Relaxed structures from a DFT study of an N vacancy near the interface of SiO2 on the polar faces of GaN

They can include metastable forms and reference structures, such as a clean host or a free molecule. Learned potentials proposed many of the starting structures, and made any amorphous part.

A periodic cell (Ga79H6N74O73Si33, charge -1), relaxed in r2SCAN:
265
Lattice="11.4786 0 0 -0.4415 11.4701 0 0.483 -0.349 25.1699" pbc="T T T"
N 2.303 8.875 0.438
N 8.463 7.229 0.503
N 4.599 11.141 0.604
N 9.384 4.21 0.701
N 6.252 4.909 0.746
N 3.225 5.76 0.724
N 0.12 6.507 0.723
N 5.414 8.038 0.691
N 1.893 0.49 0.849
N 10.714 9.592 0.825
N 7.725 10.378 0.834
N 10.317 1.215 0.907
N 7.201 1.953 0.894
N 1.015 3.499 0.853
N 4.116 2.753 0.967
Ga 4.076 9.376 1.228
Ga 8.018 5.461 1.276
Ga 1.882 7.088 1.278
Ga 10.257 7.764 1.263
Ga 7.204 8.573 1.332
Ga 1.033 10.117 1.329
Ga 6.764 0.14 1.39
Ga 3.725 0.913 1.357
Ga 8.98 2.46 1.444
Ga 11.125 4.767 1.375
Ga 5.001 6.229 1.384
Ga 0.568 1.734 1.506
Ga 5.886 3.214 1.533
Ga 2.768 4.024 1.453
Ga 9.457 10.915 1.497
N 10.256 7.804 3.245
N 4.1 9.345 3.222
N 6.76 0.152 3.344
N 3.69 0.922 3.33
N 11.153 4.755 3.325
N 8.066 5.527 3.26
N 4.993 6.284 3.32
N 1.904 7.074 3.253
N 7.197 8.563 3.28
N 1.03 10.098 3.283
N 0.591 1.712 3.42
N 8.957 2.47 3.389
N 5.879 3.222 3.441
N 2.775 4.01 3.381
N 9.424 10.874 3.416
Ga 0.126 6.554 3.922
Ga 5.422 8.076 3.939
Ga 2.357 8.84 3.942
Ga 1.922 0.409 3.967
Ga 10.295 1.202 4.028
Ga 7.199 1.931 4.023
Ga 4.096 2.711 4.016
Ga 1.005 3.508 4.014
Ga 9.384 4.272 3.979
Ga 6.324 5.028 3.997
Ga 3.224 5.805 3.971
Ga 8.516 7.291 3.954
Ga 10.748 9.568 3.959
Ga 7.641 10.343 3.979
Ga 4.553 11.108 3.969
N 1.914 0.415 5.908
N 1.007 3.5 5.939
N 9.386 4.278 5.923
N 6.319 5.034 5.937
N 3.243 5.801 5.913
N 0.136 6.555 5.883
N 8.519 7.306 5.911
N 5.44 8.072 5.907
N 2.365 8.846 5.894
N 10.759 9.583 5.903
N 7.643 10.35 5.924
N 4.559 11.116 5.925
N 10.296 1.197 5.963
N 7.187 1.947 5.955
N 4.101 2.726 5.959
Ga 1.905 7.063 6.546
Ga 9.424 10.852 6.547
Ga 6.769 0.157 6.582
Ga 3.668 0.924 6.564
Ga 0.607 1.7 6.565
Ga 8.955 2.487 6.556
Ga 5.88 3.254 6.587
Ga 2.768 4.026 6.566
Ga 11.16 4.776 6.57
Ga 8.068 5.537 6.615
Ga 5.003 6.296 6.61
Ga 10.285 7.817 6.572
Ga 7.201 8.576 6.588
Ga 4.124 9.335 6.585
Ga 1.037 10.111 6.569
N 6.782 0.165 8.533
N 3.672 0.938 8.507
N 0.626 1.691 8.506
N 8.939 2.49 8.476
N 5.883 3.277 8.532
N 2.751 4.041 8.491
N 11.157 4.764 8.503
N 1.918 7.065 8.472
N 10.268 7.831 8.519
N 4.147 9.337 8.549
N 1.056 10.124 8.514
N 9.439 10.853 8.477
N 8.059 5.536 8.569
N 5.023 6.287 8.576
N 7.212 8.584 8.551
Ga 10.288 1.205 9.018
Ga 4.084 2.767 9.073
Ga 0.144 6.569 9.149
Ga 4.563 11.155 9.136
Ga 1.931 0.422 9.22
Ga 7.187 1.975 9.15
Ga 1.004 3.49 9.167
Ga 9.393 4.256 9.177
Ga 3.228 5.802 9.202
Ga 8.525 7.302 9.206
Ga 5.474 8.052 9.234
Ga 2.346 8.821 9.151
Ga 10.777 9.596 9.203
Ga 7.698 10.368 9.178
Ga 6.329 5.023 9.335
N 10.253 1.241 10.895
N 4.044 2.804 10.949
N 0.163 6.575 11.013
N 7.148 1.971 11.097
N 0.969 3.433 11.132
N 9.382 4.24 11.096
N 3.25 5.797 11.117
O 8.29 7.236 11.106
N 2.382 8.823 11.089
N 10.862 9.663 11.115
N 7.767 10.379 11.13
N 4.556 11.174 11.108
N 5.478 8.078 11.247
N 1.981 0.458 11.273
N 6.326 4.987 11.392
Ga 4.123 9.369 11.495
Ga 0.48 1.619 11.646
Ga 11.176 4.825 11.629
Ga 6.819 0.176 11.71
Ga 3.779 1.089 11.741
Ga 8.951 2.447 11.673
Ga 5.758 3.15 11.75
Ga 9.585 10.947 11.659
Ga 2.738 4.024 11.778
Ga 1.873 7.018 11.816
Ga 7.251 8.653 11.9
Ga 1.107 10.089 11.869
Ga 4.939 6.279 11.983
Ga 8.179 5.442 12.127
Ga 10.437 7.87 12.234
O 10.943 0.31 13.193
O 4.829 2.015 13.213
H 2.736 3.957 13.3
H 1.786 6.978 13.335
O 8.912 1.965 13.431
O 11.142 5.155 13.414
O 6.622 -0.129 13.454
O 1.468 9.784 13.624
O 7.268 8.919 13.702
O 4.8 6.334 13.815
Si 9.734 5.38 14.143
Si 9.805 0.895 14.246
Si 7.026 10.364 14.408
O 8.469 11.09 14.746
Si 4.855 2.413 14.806
O 6.014 3.583 14.852
O 3.188 8.096 14.898
Si 2.369 9.49 14.904
O 3.513 10.654 14.936
Si 3.907 6.666 15.117
O 9.655 6.681 15.147
O 9.691 4.118 15.185
O 3.39 2.926 15.284
O 2.761 5.51 15.344
O 10.559 1.629 15.478
O 0.807 3.61 15.692
O 6.065 10.275 15.73
O 5.315 1.216 15.784
Si 2.365 4.039 15.894
O 7.378 5.721 15.89
Si 10.743 3.168 15.971
Si 4.679 11.083 15.977
Si 6.742 4.225 16.156
Si 8.558 6.802 16.317
O 1.515 9.527 16.269
O 4.769 6.784 16.532
O 8.237 8.39 16.577
O 7.764 3.155 16.794
O 10.489 9.825 16.852
O 5.569 4.42 17.26
Si 9.005 9.54 17.444
O 10.268 3.222 17.543
O 2.562 4.052 17.483
Si 0.491 9.558 17.484
O 4.151 10.757 17.474
O 8.077 10.856 17.663
Si 5.239 5.906 17.826
O 9.096 6.311 17.772
Si 8.735 3.096 18.097
O 0.527 8.145 18.306
O 0.924 10.768 18.497
O 6.593 6.382 18.636
O 8.512 1.707 18.877
Si 2.713 4.809 18.88
O 4.031 5.764 18.889
Si 4.821 -0.237 19.002
Si 7.964 0.195 18.973
Si 8.122 5.897 19.007
O 9.341 9.077 18.972
O 6.375 0.164 19.115
O 8.29 4.284 19.122
O 1.429 5.752 19.164
O 3.97 1.12 19.272
Si 0.984 7.247 19.579
O 2.861 3.605 19.93
Si 1.161 -0.197 20.03
O 3.964 10.007 20.001
O 1.632 1.331 20.301
Si 3.102 2.055 20.279
O 2.269 7.959 20.254
Si 9.405 10.015 20.304
O 8.091 10.943 20.316
O 8.608 6.577 20.386
O 10.642 11.053 20.386
O 11.231 7.068 20.638
Si 2.825 9.317 20.937
O 1.594 10.362 21.036
Si 9.761 7.304 21.262
O 9.496 8.893 21.447
O 3.949 2.177 21.65
O 5.341 0.036 22.333
O 3.232 8.915 22.464
Si 4.832 1.481 22.794
O 9.629 6.72 22.792
O 5.735 8.972 23.408
O 6.054 2.247 23.547
O 4.917 4.473 23.515
O 11.065 4.609 23.54
O 1.106 7.67 23.521
O 9.791 2.244 23.614
O 8.363 4.414 23.631
O 2.33 5.064 23.564
O 1.127 1.206 23.728
O 6.975 6.578 23.656
O 7.795 -0.237 23.789
O 4.284 6.919 23.803
O 8.344 8.649 23.81
Si 2.285 8.715 23.787
Ga 5.606 10.713 23.783
O 9.921 10.67 23.813
O 3.704 1.059 23.95
Ga 0.764 5.915 23.937
Si 8.532 7.062 23.931
O 1.658 10.223 23.866
Si 9.796 3.783 24.049
Ga 6.604 4.011 23.97
Ga 10.863 0.909 24.107
Si 3.78 5.395 24.1
Si 5.739 7.573 24.094
Si 8.456 10.183 24.234
Si 2.319 0.3 24.262
H 7.657 1.572 25.038
H 1.511 3.101 24.999
H 11.144 9.36 24.978
H 4.672 2.43 25.121

A periodic cell (Ga79H6N74O73Si33, charge -1), relaxed in r2SCAN:
265
Lattice="11.4786 0 0 -0.4415 11.4701 0 0.483 -0.349 25.1699" pbc="T T T"
N 2.316 8.881 0.428
N 8.475 7.238 0.489
N 4.614 11.149 0.592
N 9.398 4.213 0.681
N 6.267 4.914 0.732
N 3.245 5.763 0.705
N 0.138 6.507 0.709
N 5.426 8.049 0.676
N 1.038 3.5 0.84
N 10.729 9.601 0.812
N 7.737 10.391 0.818
N 1.907 0.495 0.853
N 10.335 1.227 0.891
N 7.218 1.96 0.883
N 4.136 2.759 0.964
Ga 10.274 7.77 1.239
Ga 4.093 9.386 1.218
Ga 8.035 5.466 1.257
Ga 1.904 7.092 1.257
Ga 7.216 8.586 1.315
Ga 1.049 10.123 1.321
Ga 6.777 0.149 1.381
Ga 3.743 0.919 1.351
Ga 8.996 2.466 1.434
Ga 2.788 4.03 1.443
Ga 11.142 4.764 1.35
Ga 5.019 6.237 1.367
Ga 0.582 1.74 1.502
Ga 5.907 3.222 1.527
Ga 9.469 10.927 1.475
N 8.089 5.529 3.238
N 1.939 7.081 3.226
N 10.284 7.814 3.22
N 4.123 9.354 3.213
N 6.78 0.161 3.336
N 3.715 0.929 3.328
N 11.174 4.748 3.298
N 5.02 6.291 3.303
N 7.216 8.575 3.261
N 1.061 10.107 3.269
N 0.61 1.714 3.416
N 8.977 2.474 3.38
N 5.905 3.229 3.435
N 2.8 4.015 3.373
N 9.439 10.89 3.391
Ga 0.161 6.549 3.868
Ga 8.537 7.297 3.918
Ga 5.445 8.082 3.927
Ga 2.383 8.846 3.929
Ga 10.771 9.591 3.916
Ga 1.947 0.417 3.961
Ga 10.313 1.209 4.024
Ga 7.222 1.937 4.025
Ga 4.125 2.717 4.01
Ga 1.028 3.512 4.002
Ga 9.404 4.276 3.962
Ga 6.35 5.036 3.987
Ga 3.254 5.812 3.956
Ga 7.663 10.353 3.964
Ga 4.577 11.113 3.967
N 0.193 6.538 5.813
N 10.791 9.63 5.847
N 1.946 0.427 5.906
N 1.038 3.499 5.93
N 9.409 4.281 5.905
N 6.352 5.041 5.928
N 3.282 5.806 5.898
N 8.553 7.316 5.865
N 5.468 8.076 5.893
N 2.396 8.852 5.886
N 7.669 10.36 5.909
N 4.591 11.117 5.928
N 10.318 1.207 5.963
N 7.216 1.95 5.961
N 4.138 2.731 5.955
Ga 10.353 7.833 6.438
Ga 2.804 4.033 6.544
Ga 11.18 4.781 6.529
Ga 1.939 7.063 6.518
Ga 1.063 10.118 6.546
Ga 9.441 10.86 6.539
Ga 6.801 0.158 6.594
Ga 3.704 0.93 6.557
Ga 0.63 1.703 6.56
Ga 8.981 2.497 6.566
Ga 5.917 3.265 6.591
Ga 8.104 5.558 6.601
Ga 5.04 6.302 6.606
Ga 7.237 8.58 6.566
Ga 4.159 9.335 6.587
N 10.429 7.868 8.313
N 3.712 0.942 8.504
N 0.645 1.694 8.516
N 8.967 2.495 8.494
N 5.921 3.287 8.543
N 2.789 4.05 8.47
N 11.169 4.766 8.465
N 8.099 5.571 8.546
N 1.967 7.057 8.451
N 7.25 8.582 8.511
N 1.09 10.139 8.505
N 9.445 10.858 8.483
N 6.814 0.16 8.551
N 5.062 6.288 8.579
N 4.179 9.33 8.562
Ga 10.299 1.202 9.038
Ga 0.18 6.565 9.046
Ga 4.116 2.775 9.064
Ga 1.031 3.522 9.108
Ga 2.369 8.817 9.136
Ga 10.799 9.599 9.12
Ga 4.594 11.151 9.147
Ga 1.973 0.421 9.19
Ga 7.213 1.972 9.169
Ga 9.397 4.283 9.187
Ga 3.27 5.808 9.192
Ga 8.679 7.367 9.182
Ga 5.539 8.047 9.236
Ga 7.708 10.332 9.219
Ga 6.388 5.045 9.337
N 10.289 1.201 10.942
N 4.036 2.796 10.94
N 0.091 6.577 10.956
N 7.16 1.957 11.12
N 0.978 3.495 11.071
N 9.354 4.233 11.114
N 3.222 5.821 11.109
N 2.362 8.816 11.082
N 10.783 9.553 11.097
N 4.554 11.157 11.129
Ga 9.976 7.715 11.196
N 7.73 10.336 11.191
N 1.966 0.423 11.264
N 5.507 8.058 11.268
N 6.325 4.991 11.423
Ga 0.549 1.685 11.466
Ga 4.12 9.341 11.48
Ga 11.132 4.819 11.628
Ga 3.774 1.077 11.746
Ga 8.968 2.429 11.711
Ga 5.755 3.141 11.747
Ga 9.544 10.896 11.705
Ga 6.811 0.167 11.764
Ga 2.746 4.044 11.76
Ga 1.81 7.033 11.81
Ga 1.036 10.029 11.874
Ga 4.918 6.275 11.997
Ga 7.203 8.646 12.124
Ga 8.118 5.326 12.349
O 8.467 7.27 12.294
O 4.781 2.042 13.21
O 10.732 -0.03 13.317
H 2.686 3.974 13.278
H 1.698 6.95 13.323
O 11.086 5.178 13.403
O 6.573 0.043 13.53
O 8.979 1.947 13.462
O 1.391 9.722 13.621
O 4.751 6.312 13.831
O 7.043 9.065 13.871
Si 9.704 5.251 14.212
Si 9.754 0.81 14.317
Si 6.87 10.511 14.548
Si 4.806 2.454 14.798
O 6.005 3.578 14.852
O 3.192 8.129 14.886
Si 2.302 9.484 14.903
O 3.376 10.714 14.948
O 8.289 11.2 14.984
O 9.622 6.632 15.114
Si 3.872 6.681 15.135
O 3.35 3.008 15.232
O 9.736 4.048 15.291
O 2.689 5.563 15.383
O 10.634 1.554 15.471
O 5.168 1.279 15.834
O 0.805 3.59 15.778
O 5.891 10.382 15.844
Si 2.346 4.075 15.926
O 7.361 5.696 15.9
Si 10.769 3.066 16.042
Si 4.493 11.158 16.036
Si 6.726 4.203 16.169
Si 8.548 6.778 16.307
O 1.458 9.48 16.272
O 4.737 6.774 16.551
O 8.221 8.361 16.573
O 7.745 3.129 16.807
O 10.448 9.826 16.862
O 5.549 4.406 17.265
Si 8.966 9.52 17.446
O 2.617 4.044 17.503
Si 0.448 9.559 17.496
O 3.932 10.825 17.513
O 10.251 3.077 17.602
O 8.028 10.82 17.689
Si 5.228 5.892 17.838
O 9.095 6.282 17.759
Si 8.7 3.039 18.121
O 0.49 8.157 18.332
O 0.884 10.779 18.497
O 6.594 6.361 18.631
O 8.411 1.672 18.916
Si 2.71 4.81 18.901
O 4.04 5.749 18.927
Si 4.73 -0.218 19.029
Si 7.892 0.149 18.988
Si 8.123 5.872 18.998
O 9.304 9.05 18.974
O 6.302 0.096 19.081
O 8.29 4.26 19.124
O 1.419 5.757 19.125
O 3.953 1.169 19.338
Si 0.965 7.237 19.579
Si 1.104 -0.205 20.037
O 2.79 3.618 19.973
O 3.887 10.024 20.023
O 1.597 1.312 20.34
Si 3.048 2.073 20.334
O 2.252 7.932 20.267
Si 9.359 9.996 20.299
O 8.02 10.893 20.331
O 8.604 6.556 20.378
O 10.574 11.065 20.362
O 11.223 7.033 20.643
Si 2.765 9.306 20.947
O 1.501 10.314 21.039
Si 9.754 7.287 21.255
O 9.496 8.877 21.44
O 3.89 2.205 21.708
O 5.351 0.063 22.31
O 3.214 8.928 22.466
Si 4.826 1.494 22.8
O 9.628 6.714 22.788
O 5.736 8.985 23.39
O 4.936 4.495 23.485
O 11.077 4.611 23.522
O 2.345 5.071 23.546
O 1.102 7.676 23.523
O 9.807 2.248 23.591
O 6.049 2.257 23.552
O 8.371 4.411 23.614
O 6.981 6.589 23.645
O 1.15 1.217 23.723
O 7.804 -0.226 23.77
O 4.29 6.933 23.791
Si 2.28 8.72 23.793
O 8.35 8.661 23.798
Ga 5.615 10.728 23.759
O 9.932 10.681 23.799
Ga 0.776 5.915 23.922
Si 8.536 7.074 23.923
O 1.646 10.227 23.875
O 3.728 1.033 23.97
Si 9.807 3.785 24.029
Ga 6.614 4.019 23.959
Ga 10.882 0.919 24.092
Si 3.795 5.404 24.08
Si 5.745 7.587 24.078
Si 8.465 10.196 24.218
Si 2.329 0.3 24.268
H 7.672 1.58 25.027
H 1.538 3.093 24.987
H 11.164 9.373 24.965
H 4.699 2.434 25.119

A periodic cell (Ga79H6N74O73Si33, charge -2, net moment 1 μB), relaxed in r2SCAN:
265
Lattice="11.4786 0 0 -0.4415 11.4701 0 0.483 -0.349 25.1699" pbc="T T T"
N 2.273 8.875 0.433
N 8.436 7.229 0.495
N 4.566 11.135 0.597
N 9.35 4.208 0.693
N 6.22 4.905 0.74
N 3.192 5.758 0.712
N 0.088 6.506 0.709
N 5.385 8.031 0.683
N 1.857 0.486 0.843
N 0.979 3.495 0.845
N 10.682 9.589 0.819
N 7.694 10.373 0.821
N 10.283 1.214 0.9
N 7.166 1.949 0.888
N 4.076 2.75 0.961
Ga 4.044 9.369 1.227
Ga 7.985 5.46 1.274
Ga 1.848 7.086 1.275
Ga 10.225 7.761 1.262
Ga 7.173 8.568 1.328
Ga 0.998 10.115 1.331
Ga 6.732 0.135 1.386
Ga 3.688 0.908 1.357
Ga 8.945 2.457 1.442
Ga 2.729 4.023 1.45
Ga 11.091 4.766 1.37
Ga 4.965 6.224 1.381
Ga 0.533 1.731 1.506
Ga 5.847 3.209 1.528
Ga 9.424 10.911 1.495
N 1.859 7.068 3.243
N 10.215 7.798 3.238
N 4.053 9.339 3.212
N 6.716 0.144 3.332
N 3.643 0.916 3.323
N 11.11 4.75 3.316
N 8.022 5.521 3.253
N 4.945 6.276 3.312
N 7.155 8.558 3.27
N 0.986 10.094 3.28
N 0.548 1.706 3.415
N 8.915 2.464 3.382
N 5.83 3.215 3.433
N 2.727 4.005 3.372
N 9.382 10.869 3.408
Ga 0.082 6.547 3.925
Ga 5.376 8.071 3.931
Ga 2.31 8.832 3.946
Ga 1.876 0.403 3.977
Ga 10.253 1.195 4.033
Ga 7.153 1.924 4.018
Ga 4.045 2.705 4.018
Ga 0.959 3.502 4.017
Ga 9.341 4.266 3.978
Ga 6.277 5.021 3.994
Ga 3.173 5.798 3.975
Ga 8.473 7.285 3.953
Ga 10.705 9.561 3.962
Ga 7.598 10.339 3.976
Ga 4.506 11.102 3.966
N 1.855 0.408 5.912
N 7.133 1.937 5.94
N 0.951 3.491 5.935
N 9.337 4.269 5.915
N 6.26 5.025 5.928
N 3.175 5.79 5.91
N 0.083 6.545 5.878
N 8.468 7.298 5.904
N 5.383 8.067 5.883
N 2.307 8.834 5.888
N 10.707 9.572 5.9
N 7.592 10.345 5.913
N 4.503 11.109 5.911
N 10.248 1.188 5.961
N 4.034 2.717 5.953
Ga 6.711 0.148 6.582
Ga 3.613 0.91 6.576
Ga 0.555 1.698 6.59
Ga 8.9 2.475 6.551
Ga 5.816 3.237 6.575
Ga 2.703 4.017 6.588
Ga 11.111 4.767 6.579
Ga 8.013 5.525 6.604
Ga 4.935 6.295 6.597
Ga 1.844 7.057 6.568
Ga 10.238 7.806 6.579
Ga 7.139 8.57 6.577
Ga 4.066 9.327 6.585
Ga 0.985 10.1 6.585
Ga 9.373 10.841 6.552
N 6.719 0.154 8.519
N 3.608 0.916 8.507
N 0.563 1.696 8.528
N 8.878 2.477 8.461
N 5.802 3.246 8.509
N 2.666 4.025 8.513
N 11.098 4.755 8.502
N 4.931 6.291 8.543
N 1.839 7.057 8.488
N 10.217 7.812 8.521
N 7.138 8.579 8.523
N 4.08 9.326 8.52
N 0.998 10.111 8.522
N 9.388 10.837 8.476
N 7.99 5.52 8.553
Ga 10.225 1.194 9.026
Ga 7.126 1.962 9.146
Ga 4.001 2.743 9.081
Ga 1.866 0.409 9.235
Ga 9.348 4.239 9.164
Ga 3.149 5.793 9.21
Ga 0.076 6.539 9.203
Ga 8.456 7.306 9.156
Ga 2.307 8.814 9.196
Ga 10.728 9.576 9.219
Ga 7.634 10.358 9.163
Ga 4.498 11.116 9.168
Ga 0.913 3.495 9.251
Ga 6.216 5.009 9.253
Ga 5.388 8.061 9.252
N 10.182 1.232 10.895
N 3.948 2.784 10.96
N 7.099 1.969 11.086
N 9.313 4.23 11.067
N 3.164 5.778 11.125
N 0.085 6.534 11.066
O 8.249 7.239 11.054
N 2.334 8.802 11.099
N 10.804 9.639 11.137
N 7.707 10.366 11.104
N 4.509 11.157 11.098
N 0.844 3.454 11.232
N 5.424 8.056 11.203
N 1.912 0.443 11.27
N 6.173 4.965 11.261
Ga 9.523 10.935 11.636
Ga 6.744 0.163 11.689
Ga 3.729 1.044 11.703
Ga 0.405 1.598 11.697
Ga 8.89 2.448 11.688
Ga 5.683 3.128 11.72
Ga 2.651 4.012 11.807
Ga 7.979 5.431 11.75
Ga 1.811 7.028 11.819
Ga 11.036 4.878 11.937
Ga 4.863 6.302 11.934
Ga 7.156 8.644 11.865
Ga 4.061 9.353 11.886
Ga 1.081 10.062 11.885
Ga 10.405 7.853 12.259
O 10.973 0.337 13.159
O 4.887 2.054 13.202
H 2.691 3.937 13.334
H 1.694 6.907 13.349
O 6.704 -0.058 13.459
O 8.958 1.99 13.456
O 8.363 5.408 13.498
O 7.303 8.943 13.656
O 1.455 9.799 13.662
O 4.805 6.315 13.777
Si 9.891 5.403 14.062
Si 9.847 0.901 14.24
Si 7.072 10.377 14.376
O 8.53 11.08 14.733
Si 5.011 2.428 14.79
O 6.165 3.597 14.825
O 3.219 8.09 14.925
Si 2.418 9.498 14.898
O 3.538 10.683 14.982
O 10.056 4.11 15.054
Si 3.967 6.671 15.102
O 9.931 6.624 15.205
O 3.579 2.954 15.328
O 2.829 5.514 15.373
O 10.642 1.583 15.482
O 1.009 3.481 15.672
O 6.116 10.255 15.703
O 5.449 1.213 15.761
Si 10.929 3.115 15.943
Si 2.519 4.023 15.912
O 7.548 5.755 15.976
Si 4.752 11.091 15.97
Si 6.904 4.256 16.109
Si 8.775 6.802 16.308
O 1.589 9.519 16.288
O 4.878 6.772 16.493
O 8.405 8.39 16.523
O 7.953 3.181 16.707
O 10.577 9.904 16.884
O 5.728 4.419 17.23
Si 9.089 9.558 17.425
O 10.426 3.228 17.507
O 2.654 4.062 17.509
Si 0.574 9.59 17.497
O 4.257 10.796 17.491
O 8.116 10.844 17.648
Si 5.377 5.906 17.784
O 9.268 6.37 17.805
Si 8.882 3.108 18.036
O 0.576 8.185 18.339
O 1.037 10.796 18.503
O 6.714 6.394 18.618
O 8.628 1.719 18.813
Si 2.83 4.853 18.881
O 4.167 5.776 18.856
Si 4.908 -0.196 19.015
Si 8.047 0.22 18.951
Si 8.245 5.912 18.979
O 9.397 9.088 18.961
O 6.459 0.225 19.143
O 8.424 4.295 19.059
O 1.557 5.811 19.175
O 4.041 1.152 19.29
Si 1.055 7.286 19.6
Si 1.241 -0.147 20.02
O 2.963 3.66 19.95
O 4.051 10.043 20.018
O 1.671 1.4 20.254
Si 3.154 2.098 20.273
O 2.316 8.035 20.279
Si 9.481 10.024 20.289
O 8.183 10.978 20.299
O 8.689 6.562 20.391
O 10.729 11.051 20.373
O 11.305 7.065 20.66
Si 2.895 9.385 20.959
O 1.7 10.471 21.055
Si 9.824 7.309 21.267
O 9.565 8.902 21.434
O 3.952 2.19 21.673
O 5.334 0.035 22.338
O 3.25 8.962 22.497
Si 4.82 1.474 22.809
O 9.652 6.734 22.803
O 5.74 8.965 23.402
O 4.896 4.471 23.507
O 11.046 4.598 23.536
O 2.309 5.062 23.548
O 1.11 7.662 23.496
O 6.035 2.242 23.57
O 9.765 2.244 23.602
O 8.34 4.413 23.616
O 6.968 6.58 23.645
O 1.102 1.209 23.719
O 7.771 -0.237 23.782
O 4.27 6.915 23.789
Si 2.267 8.723 23.788
O 8.341 8.653 23.785
Ga 5.584 10.702 23.79
O 9.897 10.676 23.803
O 3.679 1.039 23.947
Ga 0.742 5.914 23.927
Si 8.526 7.068 23.921
O 1.606 10.218 23.864
Si 9.77 3.781 24.043
Ga 6.583 4.012 23.972
Ga 10.838 0.913 24.106
Si 3.757 5.394 24.09
Si 5.725 7.567 24.087
Si 8.433 10.184 24.224
Si 2.286 0.294 24.257
H 7.619 1.569 25.033
H 1.473 3.094 24.992
H 11.114 9.359 24.972
H 4.631 2.429 25.117
